Relaxed structures from a DFT study of these cases:
- the reaction Hf(tfac)3* + Htfac(g) → Hf(tfac)4* + H* (on O) (tfac = trifluoroacetylacetonate) at a top Hf atom (originally bonded to 5 O) on bare amorphous HfO2
- the reaction Hf(tfac)4* + 4 H* (on O) → Hf vacancy holding 4 H + Hf(tfac)4(g) (tfac = trifluoroacetylacetonate) at a top Hf atom (originally bonded to 5 O) on bare amorphous HfO2
- the reaction Hf* + 4 Htfac(g) → Hf vacancy holding 4 H + Hf(tfac)4(g) (tfac = trifluoroacetylacetonate) at a top Hf atom (originally bonded to 5 O) on bare amorphous HfO2
- a top Hf atom (originally bonded to 5 O) carrying 3 tfac (the surface has 3 H on its O atoms; tfac = trifluoroacetylacetonate) on bare amorphous HfO2
- a top Hf atom (originally bonded to 5 O) carrying 4 tfac (the surface has 4 H on its O atoms; tfac = trifluoroacetylacetonate) on bare amorphous HfO2

They can include metastable forms and reference structures, such as a clean host or a free molecule. Learned potentials proposed many of the starting structures, and made any amorphous part.

A slab (C20F12H26Hf28O67), relaxed in r2SCAN+rVV10 with the first 49 atoms held:
153
Lattice="11.0452 0 0 -0.3012 10.8186 0 0 0 30" pbc="T T F"
H 3.936 6.808 6
O 4.147 7.473 6.655
H 0.503 1.544 7.021
H 2.618 3.776 7.005
O 1.034 0.885 7.479
O 1.971 3.436 7.627
H 6.892 8.544 7.691
O 1.544 9.102 7.87
O 9.528 8.735 8.066
Hf 3.057 7.979 8.209
H 4.377 10.627 8.22
O 2.018 6.307 8.3
O 4.565 9.685 8.312
O 6.901 8.257 8.61
Hf -0.088 9.996 8.559
O 10.165 4.413 8.75
Hf 2.333 1.742 8.914
O 4.261 1.958 8.916
Hf 1.026 4.792 8.981
H 6.879 6.044 8.958
O 9.872 0.572 9.287
O 6.962 5.309 9.578
O 7.571 2.533 9.751
Hf 8.725 8.243 9.782
O 1.72 0.124 9.932
Hf 5.617 9.168 10.042
O 1.548 3.061 10.13
Hf 8.717 4.309 10.109
O 3.958 7.954 10.117
Hf 5.618 2.347 10.356
O 9.403 6.454 10.389
O 10.53 9.066 10.431
O 5.564 0.263 10.567
Hf 8.797 1.012 10.78
O 7.66 9.826 10.836
O 0.983 5.385 10.872
O 5.046 4.194 10.951
O 6.887 7.56 10.973
O 9.74 2.813 11.216
Hf 6.206 5.764 11.69
O 1.466 8.172 11.661
Hf 0.733 10.249 11.7
Hf -0.152 6.857 11.828
Hf 0.517 3.438 11.92
O 7.726 4.499 11.956
O 4.279 2.079 12.061
O 6.846 1.814 12.203
Hf 3.387 7.977 12.179
O 5.192 9.052 12.168
O 9.903 0.166 12.296
O 0.977 1.447 12.337
O 4.201 6.079 12.391
O 2.833 10.254 12.488
O 10.334 5.027 12.599
Hf 5.108 0.288 12.652
O 9.342 8.115 12.744
Hf 7.354 8.726 12.715
Hf 4.039 3.994 12.813
O 2.084 3.944 13.159
O 6.75 6.864 13.377
Hf 7.532 3.114 13.572
O 6.635 10.447 13.575
O 0.473 9.877 13.704
O 5.836 4.237 13.783
O 0.299 6.946 13.865
Hf 10.77 1.016 13.981
O 10.954 3.089 14.092
O 3.147 8.277 14.158
O 8.766 1.666 14.391
O 4.409 0.407 14.6
Hf 10.482 5.239 14.613
O 8.447 4.691 14.7
Hf 10.205 8.504 14.694
Hf 2.349 9.979 14.658
O 7.952 8.644 14.857
O 3.702 3.792 15.014
O 1.533 1.182 15.09
Hf 1.779 3.191 15.104
Hf 7.591 6.5 15.119
Hf 7.721 10.748 15.201
O 6.325 2.259 15.397
O 9.709 10.429 15.411
O 9.552 6.793 15.711
O 0.843 4.728 15.872
H 1.408 7.862 15.905
O 0.943 8.712 15.921
Hf 5.408 3.937 16.036
H 10.19 2.516 16.223
O 6.192 5.778 16.19
Hf 5.105 0.781 16.46
O 3.228 10.202 16.626
O 6.517 10.671 16.711
O 4.316 2.478 17.281
C 10.225 2.468 17.312
H 2.85 9.706 17.354
O 1.56 2.605 17.513
H 10.096 3.503 17.643
H 9.391 1.86 17.658
C 0.481 1.984 17.842
O 6.851 3.533 17.873
O 4.472 4.879 17.92
H 10.622 5.817 17.902
F 3.557 7.306 17.894
H 0.452 7.316 18.027
F 5.59 8.05 17.983
C 5.231 5.76 18.523
C 4.708 7.194 18.546
O 1.798 4.867 18.573
C 0.075 6.47 18.614
O 5.254 0.18 18.686
C 0.498 0.887 18.705
H 5.316 10.105 18.702
Hf 3.209 3.312 18.817
H 10.627 0.35 18.893
C 7.097 4.243 18.867
H 4.382 0.204 19.128
C 6.418 5.486 19.111
C 1.687 0.421 19.228
O 2.821 0.974 19.166
C 1.224 5.769 19.253
F 2.162 9.027 19.293
H 10.429 6.871 19.356
H 9.08 4.447 19.613
H 8.441 2.795 19.688
H 6.892 6.235 19.733
C 8.188 3.845 19.815
F 4.532 7.646 19.811
C 1.395 9.907 19.974
F 0.183 9.363 20.121
O 4.649 2.558 20.164
O 1.866 2.937 20.488
O 3.645 4.827 20.462
C 1.671 6.146 20.531
H 7.897 4.048 20.846
C 2.88 5.673 21.003
H 1.136 6.901 21.086
F 1.936 10.038 21.194
H 6.558 1.409 21.256
C 4.588 2.193 21.376
C 2.163 2.52 21.644
F 0.094 1.466 22.043
C 5.879 1.796 22.014
C 3.403 2.159 22.137
C 3.389 6.194 22.353
F 4.725 6.212 22.405
C 0.932 2.394 22.548
H 6.334 2.687 22.459
F 0.261 3.553 22.598
F 2.948 7.429 22.634
H 5.732 1.067 22.809
H 3.466 1.819 23.159
F 2.958 5.378 23.341
F 1.226 2.034 23.802

A slab (C20F12H26Hf28O67), relaxed in r2SCAN+rVV10 with the first 49 atoms held:
153
Lattice="11.0452 0 0 -0.3012 10.8186 0 0 0 30" pbc="T T F"
H 3.936 6.808 6
O 4.147 7.473 6.655
H 0.503 1.544 7.021
H 2.618 3.776 7.005
O 1.034 0.885 7.479
O 1.971 3.436 7.627
H 6.892 8.544 7.691
O 1.544 9.102 7.87
O 9.528 8.735 8.066
Hf 3.057 7.979 8.209
H 4.377 10.627 8.22
O 2.018 6.307 8.3
O 4.565 9.685 8.312
O 6.901 8.257 8.61
Hf -0.088 9.996 8.559
O 10.165 4.413 8.75
Hf 2.333 1.742 8.914
O 4.261 1.958 8.916
Hf 1.026 4.792 8.981
H 6.879 6.044 8.958
O 9.872 0.572 9.287
O 6.962 5.309 9.578
O 7.571 2.533 9.751
Hf 8.725 8.243 9.782
O 1.72 0.124 9.932
Hf 5.617 9.168 10.042
O 1.548 3.061 10.13
Hf 8.717 4.309 10.109
O 3.958 7.954 10.117
Hf 5.618 2.347 10.356
O 9.403 6.454 10.389
O 10.53 9.066 10.431
O 5.564 0.263 10.567
Hf 8.797 1.012 10.78
O 7.66 9.826 10.836
O 0.983 5.385 10.872
O 5.046 4.194 10.951
O 6.887 7.56 10.973
O 9.74 2.813 11.216
Hf 6.206 5.764 11.69
O 1.466 8.172 11.661
Hf 0.733 10.249 11.7
Hf -0.152 6.857 11.828
Hf 0.517 3.438 11.92
O 7.726 4.499 11.956
O 4.279 2.079 12.061
O 6.846 1.814 12.203
Hf 3.387 7.977 12.179
O 5.192 9.052 12.168
O 9.932 0.168 12.275
O 0.988 1.461 12.332
O 4.201 6.084 12.398
O 2.834 10.275 12.495
O 10.341 5.026 12.606
Hf 5.11 0.283 12.657
O 9.335 8.116 12.733
Hf 7.35 8.704 12.729
Hf 4.001 3.982 12.78
O 2.062 3.991 13.153
O 6.744 6.841 13.42
Hf 7.56 3.105 13.559
O 6.655 10.445 13.556
O 0.474 9.868 13.694
O 5.824 4.245 13.767
O 0.297 6.961 13.864
Hf 10.79 1.021 13.969
O -0.073 3.098 14.143
O 3.152 8.301 14.152
O 8.808 1.675 14.343
O 4.462 0.352 14.634
Hf 10.506 5.25 14.618
O 8.467 4.698 14.675
Hf 10.19 8.511 14.689
Hf 2.332 10 14.667
O 3.697 3.658 14.939
O 7.954 8.641 14.863
O 1.558 1.157 15.053
Hf 1.759 3.177 15.162
Hf 7.608 6.462 15.171
Hf 7.741 10.774 15.173
O 6.443 2.257 15.343
O 9.71 10.446 15.378
H 4.046 6.58 15.712
O 9.554 6.792 15.71
Hf 5.403 3.878 15.877
O 0.903 4.809 15.871
O 0.883 8.819 15.933
H 1.277 7.984 16.205
H 2.427 6.289 16.284
O 6.343 5.588 16.351
Hf 5.151 0.678 16.512
H 10.151 2.418 16.523
C 3.384 6.757 16.562
H 3.299 7.832 16.682
O 3.16 10.254 16.676
O 6.586 10.674 16.718
O 4.693 2.475 17.294
O 1.679 2.665 17.337
H 2.645 10 17.446
C 10.341 2.703 17.562
H 10.288 3.795 17.594
O 4.097 4.832 17.713
C 3.876 6.112 17.786
C 0.673 2.308 17.997
H 9.57 2.273 18.199
O 4.92 10.813 18.666
H 7.205 5.365 18.772
H 3.89 7.907 18.937
C 4.081 6.845 18.952
C 0.786 1.474 19.148
H 6.037 0.189 19.191
H 4.472 0.278 19.217
O 6.372 3.069 19.174
Hf 4.336 3.265 19.156
H 8.874 4.96 19.232
O 3.157 1.455 19.331
C 7.83 4.918 19.543
C 1.984 1.034 19.636
H 10.925 1.067 19.572
C 7.418 3.501 19.8
O 2.52 4.029 19.936
F 2.207 9.586 19.859
C 4.622 6.272 20.092
F -0.062 4.501 20.251
O 4.923 5.06 20.266
O 7.127 0.546 20.408
H 7.748 5.504 20.461
C 1.71 10.639 20.564
C 8.159 2.705 20.653
C 7.918 1.336 20.925
F 0.519 10.287 21.032
C 2.072 3.997 21.127
F 4.678 8.448 21.095
O 4.59 2.614 21.186
H 8.991 3.174 21.157
F 1.023 6.096 21.235
C 0.766 4.78 21.271
C 4.895 7.15 21.32
F 2.836 0.009 21.606
F 6.161 7.004 21.735
F 8.743 10.27 21.866
C 8.763 0.736 22.081
C 3.873 2.724 22.219
C 2.627 3.398 22.238
F 9.931 1.381 22.283
F 4.089 6.763 22.326
F 0.112 4.516 22.409
F 8.062 0.817 23.233
H 4.806 1.123 23.242
H 2.085 3.452 23.169
C 4.414 2.115 23.468
H 5.261 2.72 23.804
H 3.675 2.062 24.264

A slab (C20F12H26Hf28O67), relaxed in r2SCAN+rVV10 with the first 49 atoms held:
153
Lattice="11.0452 0 0 -0.3012 10.8186 0 0 0 30" pbc="T T F"
H 3.936 6.808 6
O 4.147 7.473 6.655
H 0.503 1.544 7.021
H 2.618 3.776 7.005
O 1.034 0.885 7.479
O 1.971 3.436 7.627
H 6.892 8.544 7.691
O 1.544 9.102 7.87
O 9.528 8.735 8.066
Hf 3.057 7.979 8.209
H 4.377 10.627 8.22
O 2.018 6.307 8.3
O 4.565 9.685 8.312
O 6.901 8.257 8.61
Hf -0.088 9.996 8.559
O 10.165 4.413 8.75
Hf 2.333 1.742 8.914
O 4.261 1.958 8.916
Hf 1.026 4.792 8.981
H 6.879 6.044 8.958
O 9.872 0.572 9.287
O 6.962 5.309 9.578
O 7.571 2.533 9.751
Hf 8.725 8.243 9.782
O 1.72 0.124 9.932
Hf 5.617 9.168 10.042
O 1.548 3.061 10.13
Hf 8.717 4.309 10.109
O 3.958 7.954 10.117
Hf 5.618 2.347 10.356
O 9.403 6.454 10.389
O 10.53 9.066 10.431
O 5.564 0.263 10.567
Hf 8.797 1.012 10.78
O 7.66 9.826 10.836
O 0.983 5.385 10.872
O 5.046 4.194 10.951
O 6.887 7.56 10.973
O 9.74 2.813 11.216
Hf 6.206 5.764 11.69
O 1.466 8.172 11.661
Hf 0.733 10.249 11.7
Hf -0.152 6.857 11.828
Hf 0.517 3.438 11.92
O 7.726 4.499 11.956
O 4.279 2.079 12.061
O 6.846 1.814 12.203
Hf 3.387 7.977 12.179
O 5.192 9.052 12.168
O 9.903 0.166 12.296
O 0.976 1.447 12.336
O 4.201 6.079 12.391
O 2.833 10.256 12.487
O 10.335 5.027 12.6
Hf 5.109 0.288 12.652
O 9.342 8.115 12.743
Hf 7.354 8.726 12.715
Hf 4.038 3.993 12.813
O 2.084 3.944 13.159
O 6.751 6.864 13.377
Hf 7.532 3.115 13.573
O 6.636 10.447 13.575
O 0.473 9.878 13.704
O 5.836 4.237 13.782
O 0.3 6.946 13.864
Hf 10.769 1.016 13.981
O 10.953 3.09 14.094
O 3.147 8.279 14.158
O 8.766 1.666 14.391
O 4.411 0.408 14.6
Hf 10.482 5.239 14.614
O 8.447 4.691 14.701
Hf 10.205 8.504 14.694
Hf 2.349 9.982 14.656
O 7.952 8.643 14.857
O 3.702 3.789 15.013
O 1.533 1.182 15.089
Hf 1.779 3.191 15.106
Hf 7.591 6.5 15.119
Hf 7.721 10.748 15.201
O 6.326 2.26 15.4
O 9.709 10.429 15.411
O 9.552 6.794 15.711
O 0.845 4.729 15.872
H 1.412 7.864 15.9
O 0.944 8.712 15.919
Hf 5.407 3.937 16.037
H 10.191 2.521 16.225
O 6.189 5.779 16.189
Hf 5.105 0.781 16.461
O 3.224 10.206 16.624
O 6.516 10.67 16.71
O 4.318 2.479 17.283
C 10.225 2.472 17.314
H 2.834 9.716 17.351
O 1.561 2.602 17.511
H 10.099 3.507 17.646
H 9.39 1.867 17.66
C 0.48 1.986 17.845
O 6.848 3.55 17.877
O 4.461 4.881 17.916
F 3.527 7.295 17.876
H 10.578 5.793 17.952
H 0.45 7.269 17.984
F 5.554 8.056 17.956
C 5.212 5.769 18.517
C 4.679 7.2 18.528
O 1.786 4.858 18.582
C 0.067 6.464 18.622
O 5.251 0.176 18.687
C 0.495 0.894 18.714
H 5.302 10.096 18.701
Hf 3.209 3.31 18.82
H 10.622 0.364 18.909
C 7.088 4.267 18.868
H 4.377 0.206 19.127
C 6.4 5.505 19.109
C 1.684 0.422 19.232
O 2.82 0.971 19.164
F 2.079 9.002 19.221
C 1.215 5.762 19.261
H 10.449 6.914 19.36
H 9.082 4.471 19.588
H 8.43 2.828 19.706
H 6.867 6.258 19.732
C 8.186 3.882 19.813
F 4.499 7.663 19.788
C 1.39 9.899 19.963
O 4.653 2.558 20.158
F 0.17 9.398 20.179
O 1.875 2.927 20.497
O 3.642 4.826 20.464
C 1.664 6.141 20.538
H 7.91 4.111 20.842
C 2.873 5.667 21.009
H 1.129 6.894 21.095
F 2.013 9.992 21.145
H 6.531 1.318 21.268
C 4.602 2.195 21.373
C 2.177 2.506 21.65
C 5.902 1.819 22.003
F 0.155 1.378 22.08
C 3.421 2.148 22.137
H 6.412 2.738 22.308
C 3.382 6.174 22.364
F 4.717 6.262 22.389
C 0.95 2.359 22.556
F 0.231 3.489 22.566
F 2.883 7.373 22.694
H 5.769 1.197 22.885
H 3.49 1.811 23.16
F 3.019 5.305 23.334
F 1.257 2.053 23.822

A slab (C20F12H26Hf28O67), relaxed in r2SCAN+rVV10 with the first 49 atoms held:
153
Lattice="11.0452 0 0 -0.3012 10.8186 0 0 0 30" pbc="T T F"
H 3.936 6.808 6
O 4.147 7.473 6.655
H 0.503 1.544 7.021
H 2.618 3.776 7.005
O 1.034 0.885 7.479
O 1.971 3.436 7.627
H 6.892 8.544 7.691
O 1.544 9.102 7.87
O 9.528 8.735 8.066
Hf 3.057 7.979 8.209
H 4.377 10.627 8.22
O 2.018 6.307 8.3
O 4.565 9.685 8.312
O 6.901 8.257 8.61
Hf -0.088 9.996 8.559
O 10.165 4.413 8.75
Hf 2.333 1.742 8.914
O 4.261 1.958 8.916
Hf 1.026 4.792 8.981
H 6.879 6.044 8.958
O 9.872 0.572 9.287
O 6.962 5.309 9.578
O 7.571 2.533 9.751
Hf 8.725 8.243 9.782
O 1.72 0.124 9.932
Hf 5.617 9.168 10.042
O 1.548 3.061 10.13
Hf 8.717 4.309 10.109
O 3.958 7.954 10.117
Hf 5.618 2.347 10.356
O 9.403 6.454 10.389
O 10.53 9.066 10.431
O 5.564 0.263 10.567
Hf 8.797 1.012 10.78
O 7.66 9.826 10.836
O 0.983 5.385 10.872
O 5.046 4.194 10.951
O 6.887 7.56 10.973
O 9.74 2.813 11.216
Hf 6.206 5.764 11.69
O 1.466 8.172 11.661
Hf 0.733 10.249 11.7
Hf -0.152 6.857 11.828
Hf 0.517 3.438 11.92
O 7.726 4.499 11.956
O 4.279 2.079 12.061
O 6.846 1.814 12.203
Hf 3.387 7.977 12.179
O 5.192 9.052 12.168
O 9.935 0.168 12.271
O 0.995 1.459 12.338
O 4.204 6.084 12.406
O 2.83 10.279 12.491
O 10.345 5.03 12.609
Hf 5.101 0.282 12.659
O 9.334 8.117 12.735
Hf 7.347 8.701 12.733
Hf 4.012 3.979 12.784
O 2.067 3.995 13.156
O 6.746 6.837 13.42
Hf 7.556 3.11 13.559
O 6.645 10.443 13.562
O 0.469 9.869 13.699
O 5.83 4.236 13.779
O 0.301 6.961 13.867
Hf 10.779 1.017 13.967
O -0.071 3.094 14.115
O 3.145 8.312 14.14
O 8.8 1.676 14.342
O 4.445 0.367 14.636
Hf 10.517 5.25 14.624
O 8.484 4.691 14.671
Hf 10.184 8.508 14.692
Hf 2.322 9.998 14.673
O 3.715 3.614 14.911
O 7.947 8.639 14.867
O 1.54 1.16 15.08
Hf 1.774 3.171 15.124
Hf 7.611 6.448 15.171
Hf 7.725 10.781 15.177
O 6.433 2.229 15.379
O 9.692 10.447 15.375
H 4.127 6.526 15.539
O 9.56 6.791 15.71
Hf 5.393 3.857 15.914
O 0.906 4.76 15.879
O 0.869 8.844 15.938
H 2.501 6.434 16.14
H 10.383 2.502 16.283
O 6.348 5.572 16.338
C 3.51 6.788 16.399
H 1.228 8.06 16.363
Hf 5.126 0.686 16.519
H 3.534 7.866 16.509
O 3.186 10.21 16.659
O 6.58 10.661 16.737
O 4.598 2.453 17.297
C 10.431 2.525 17.371
O 1.794 2.632 17.452
H 2.791 9.907 17.48
O 4.033 4.801 17.552
C 3.91 6.1 17.629
H 10.262 3.568 17.652
H 9.632 1.905 17.769
C 0.709 2.12 17.922
F 7.411 3.384 18.222
F 0.801 7.079 18.648
O 4.982 10.669 18.649
F 10.212 5.658 18.702
H 5.897 10.368 18.69
C 4.122 6.79 18.811
H 4.146 7.869 18.787
C 0.71 1.18 18.963
Hf 3.533 3.232 18.95
O 1.857 4.636 18.994
O 3.053 1.108 19.216
H 10.819 0.734 19.257
C 1.896 0.659 19.442
C 0.163 6.195 19.427
H 5.01 0.142 19.555
C 7.436 3.535 19.574
O 5.285 2.616 19.832
F 7.062 4.794 19.83
F 2.412 9.299 19.801
C 1.121 5.097 19.911
F 8.714 3.404 19.958
C 4.339 6.127 20.013
C 6.499 2.51 20.214
O 4.224 4.897 20.233
C 1.564 10.216 20.309
F 10.649 6.867 20.443
F 0.348 9.658 20.368
O 2.617 2.933 20.898
F 5.354 8.084 20.928
C 7.014 1.595 21.087
C 1.076 4.683 21.229
O 5.129 0.182 21.274
C 4.689 6.967 21.25
H 8.051 1.695 21.374
F 1.948 10.488 21.559
C 6.223 0.549 21.705
C 1.84 3.58 21.657
H 0.408 5.173 21.919
F 3.557 7.329 21.885
F 5.436 6.275 22.115
H 7.461 10.219 22.647
C 6.517 10.7 22.918
H 1.594 2.021 23.074
C 1.749 3.101 23.07
H 5.828 9.953 23.304
H 2.713 3.282 23.554
H 0.965 3.602 23.633
H 7.049 0.619 23.69

A slab (C20F12H26Hf28O67), relaxed in r2SCAN+rVV10 with the first 49 atoms held:
153
Lattice="11.0452 0 0 -0.3012 10.8186 0 0 0 30" pbc="T T F"
H 3.936 6.808 6
O 4.147 7.473 6.655
H 0.503 1.544 7.021
H 2.618 3.776 7.005
O 1.034 0.885 7.479
O 1.971 3.436 7.627
H 6.892 8.544 7.691
O 1.544 9.102 7.87
O 9.528 8.735 8.066
Hf 3.057 7.979 8.209
H 4.377 10.627 8.22
O 2.018 6.307 8.3
O 4.565 9.685 8.312
O 6.901 8.257 8.61
Hf -0.088 9.996 8.559
O 10.165 4.413 8.75
Hf 2.333 1.742 8.914
O 4.261 1.958 8.916
Hf 1.026 4.792 8.981
H 6.879 6.044 8.958
O 9.872 0.572 9.287
O 6.962 5.309 9.578
O 7.571 2.533 9.751
Hf 8.725 8.243 9.782
O 1.72 0.124 9.932
Hf 5.617 9.168 10.042
O 1.548 3.061 10.13
Hf 8.717 4.309 10.109
O 3.958 7.954 10.117
Hf 5.618 2.347 10.356
O 9.403 6.454 10.389
O 10.53 9.066 10.431
O 5.564 0.263 10.567
Hf 8.797 1.012 10.78
O 7.66 9.826 10.836
O 0.983 5.385 10.872
O 5.046 4.194 10.951
O 6.887 7.56 10.973
O 9.74 2.813 11.216
Hf 6.206 5.764 11.69
O 1.466 8.172 11.661
Hf 0.733 10.249 11.7
Hf -0.152 6.857 11.828
Hf 0.517 3.438 11.92
O 7.726 4.499 11.956
O 4.279 2.079 12.061
O 6.846 1.814 12.203
Hf 3.387 7.977 12.179
O 5.192 9.052 12.168
O 9.963 0.197 12.262
O 1.021 1.483 12.351
O 4.153 6.137 12.371
O 10.328 5.024 12.607
O 2.848 10.194 12.596
Hf 5.151 0.303 12.68
Hf 3.958 3.939 12.715
Hf 7.368 8.716 12.729
O 9.355 8.144 12.752
O 2.03 4.145 13.207
O 6.764 6.881 13.408
Hf 7.464 3.121 13.632
O 5.733 4.433 13.65
O 6.68 10.455 13.561
O 0.475 9.898 13.704
O 0.305 6.944 13.869
Hf 10.763 1.061 13.98
O -0.031 3.115 14.193
O 3.17 8.238 14.277
O 8.762 1.686 14.361
O 4.502 0.321 14.62
O 3.823 2.969 14.578
Hf 10.476 5.224 14.619
O 8.437 4.731 14.68
Hf 10.21 8.52 14.707
Hf 2.296 10.178 14.733
H 3.098 7.502 14.895
O 7.944 8.668 14.899
O 1.582 1.177 15.051
Hf 1.921 3.219 15.15
O 6.319 2.422 15.208
Hf 7.584 6.524 15.18
Hf 7.694 10.791 15.219
O 9.678 10.474 15.342
Hf 5.116 4.176 15.716
O 9.564 6.803 15.686
O 0.93 8.919 15.901
O 0.816 4.78 16.008
O 3.254 4.673 16.292
O 6.186 5.772 16.272
Hf 5.093 1.026 16.462
H 1.175 8.324 16.625
O 3.158 10.444 16.645
O 6.739 0.079 16.725
F 5.036 8.308 16.762
H 10.617 2.136 17.174
H 0.037 0.423 17.276
O 2.057 2.624 17.345
O 5.223 2.948 17.337
H 2.665 10.275 17.454
F 9.471 8.995 17.702
C 0.049 1.385 17.8
H 8.399 3.394 17.834
Hf 1.88 5.042 17.851
O 3.271 6.718 17.911
O 0.677 6.861 17.888
H 4.557 3.142 18.027
C 1.465 1.732 18.076
C 5.19 8.064 18.066
O -0.114 4.233 18.285
F 6.507 7.946 18.311
C 4.388 6.825 18.489
C 10.597 7.04 18.47
O 4.447 1.011 18.584
C 9.836 4.724 18.648
H 10.544 1.27 18.735
C 10.228 8.506 18.716
F 4.755 9.139 18.747
C 8.67 3.8 18.815
F 0.277 9.275 18.803
C 9.663 6.114 18.86
O 3.562 4.146 18.993
C 2.109 1.066 19.129
H 7.8 4.307 19.226
H 8.74 6.465 19.296
C 3.466 0.875 19.359
H 8.952 2.96 19.451
C 4.937 5.998 19.459
C 4.476 4.698 19.696
F 9.523 8.673 19.838
H 1.444 0.658 19.88
O 1.611 5.322 19.899
H 5.834 6.326 19.964
H 5.545 2.947 20.254
H 1.303 7.799 20.558
O 0.287 2.816 20.709
C 5.126 3.84 20.728
C 3.809 0.306 20.755
F 3.016 9.875 20.893
F 5.123 0.258 20.957
C 1.098 5.718 21.005
H 5.909 4.357 21.277
H 4.356 3.493 21.423
C 1.446 7.122 21.402
C -0.092 3.597 21.576
H 2.512 7.162 21.643
F 3.264 1.055 21.727
C 0.295 4.941 21.822
F 8.653 3.698 22.205
H 0.877 7.473 22.26
F 9.635 1.778 22.412
C 9.829 3.091 22.525
H -0.107 5.416 22.707
F 10.068 3.365 23.819

A slab (C20F12H26Hf28O67), relaxed in r2SCAN+rVV10 with the first 49 atoms held:
153
Lattice="11.0452 0 0 -0.3012 10.8186 0 0 0 30" pbc="T T F"
H 3.936 6.808 6
O 4.147 7.473 6.655
H 0.503 1.544 7.021
H 2.618 3.776 7.005
O 1.034 0.885 7.479
O 1.971 3.436 7.627
H 6.892 8.544 7.691
O 1.544 9.102 7.87
O 9.528 8.735 8.066
Hf 3.057 7.979 8.209
H 4.377 10.627 8.22
O 2.018 6.307 8.3
O 4.565 9.685 8.312
O 6.901 8.257 8.61
Hf -0.088 9.996 8.559
O 10.165 4.413 8.75
Hf 2.333 1.742 8.914
O 4.261 1.958 8.916
Hf 1.026 4.792 8.981
H 6.879 6.044 8.958
O 9.872 0.572 9.287
O 6.962 5.309 9.578
O 7.571 2.533 9.751
Hf 8.725 8.243 9.782
O 1.72 0.124 9.932
Hf 5.617 9.168 10.042
O 1.548 3.061 10.13
Hf 8.717 4.309 10.109
O 3.958 7.954 10.117
Hf 5.618 2.347 10.356
O 9.403 6.454 10.389
O 10.53 9.066 10.431
O 5.564 0.263 10.567
Hf 8.797 1.012 10.78
O 7.66 9.826 10.836
O 0.983 5.385 10.872
O 5.046 4.194 10.951
O 6.887 7.56 10.973
O 9.74 2.813 11.216
Hf 6.206 5.764 11.69
O 1.466 8.172 11.661
Hf 0.733 10.249 11.7
Hf -0.152 6.857 11.828
Hf 0.517 3.438 11.92
O 7.726 4.499 11.956
O 4.279 2.079 12.061
O 6.846 1.814 12.203
Hf 3.387 7.977 12.179
O 5.192 9.052 12.168
O 9.955 0.196 12.27
O 1.012 1.484 12.349
O 4.151 6.137 12.37
O 10.334 5.024 12.618
O 2.846 10.193 12.592
Hf 5.154 0.306 12.677
Hf 3.952 3.94 12.718
O 9.358 8.139 12.744
Hf 7.366 8.719 12.726
O 2.024 4.143 13.218
O 6.763 6.885 13.407
Hf 7.462 3.125 13.633
O 5.732 4.434 13.648
O 6.679 10.455 13.558
O 0.47 9.903 13.697
O 0.311 6.938 13.877
Hf 10.767 1.062 13.984
O -0.026 3.115 14.211
O 3.189 8.243 14.274
O 8.766 1.688 14.354
O 4.504 0.342 14.609
O 3.819 2.981 14.582
Hf 10.481 5.218 14.634
O 8.444 4.742 14.67
Hf 10.215 8.521 14.683
Hf 2.306 10.182 14.722
H 3.179 7.522 14.912
O 7.954 8.673 14.89
O 1.587 1.17 15.036
O 6.321 2.435 15.216
Hf 1.923 3.215 15.177
Hf 7.586 6.524 15.176
Hf 7.698 10.801 15.21
O 9.682 10.471 15.373
Hf 5.114 4.174 15.72
O 9.565 6.817 15.694
O 0.935 8.943 15.881
O 0.783 4.743 16.077
O 3.236 4.696 16.281
O 6.183 5.771 16.258
Hf 5.098 1.023 16.464
H 1.173 8.322 16.588
O 3.208 10.389 16.621
O 6.758 0.09 16.718
F 5.196 8.335 16.711
H 10.984 0.53 17.235
H 10.71 2.283 17.252
O 2.192 2.464 17.298
O 5.177 2.944 17.341
H 2.704 10.233 17.428
H 9.663 9.01 17.594
C 0.087 1.45 17.812
Hf 1.925 5.201 17.845
O 3.374 6.811 17.812
O 0.712 6.995 17.772
C 1.55 1.619 18.019
H 4.495 3.128 18.014
F 8.45 3.42 17.964
C 5.347 8.067 18.011
F 6.664 7.863 18.235
C 4.476 6.876 18.431
C 10.651 7.271 18.352
O 0.027 4.372 18.489
C 10.267 8.714 18.458
H 0.11 9.345 18.466
O 4.504 0.948 18.583
F 4.999 9.158 18.709
H 10.611 1.348 18.764
C 10.007 4.953 18.821
O 3.51 4.262 18.946
C 9.766 6.318 18.866
C 2.154 0.834 19.022
C 8.848 3.994 19.118
C 3.506 0.703 19.309
H 8.822 6.664 19.259
H 9.664 8.894 19.348
C 4.948 6.049 19.44
F 7.782 4.612 19.647
C 4.417 4.778 19.686
H 1.473 0.435 19.763
O 1.753 5.819 19.877
F 9.209 3.015 19.954
H 5.845 6.341 19.965
H 5.443 3.03 20.305
O 1.406 3.063 20.515
C 3.834 0.114 20.698
H 0.869 8.079 20.652
C 4.955 3.898 20.759
F 3.131 9.644 20.768
F 5.14 0.153 20.952
C 1.104 5.973 20.968
H 4.109 3.52 21.339
C 0.747 3.566 21.42
H 5.667 4.407 21.404
C 1.003 7.381 21.479
F 3.199 0.777 21.674
C 0.546 4.937 21.707
F 10.864 1.4 21.806
H 1.949 7.647 21.958
H 0.204 7.5 22.208
C 0.106 2.562 22.414
H -0.024 5.198 22.588
F 10.014 3.012 22.976
F 0.965 2.287 23.417
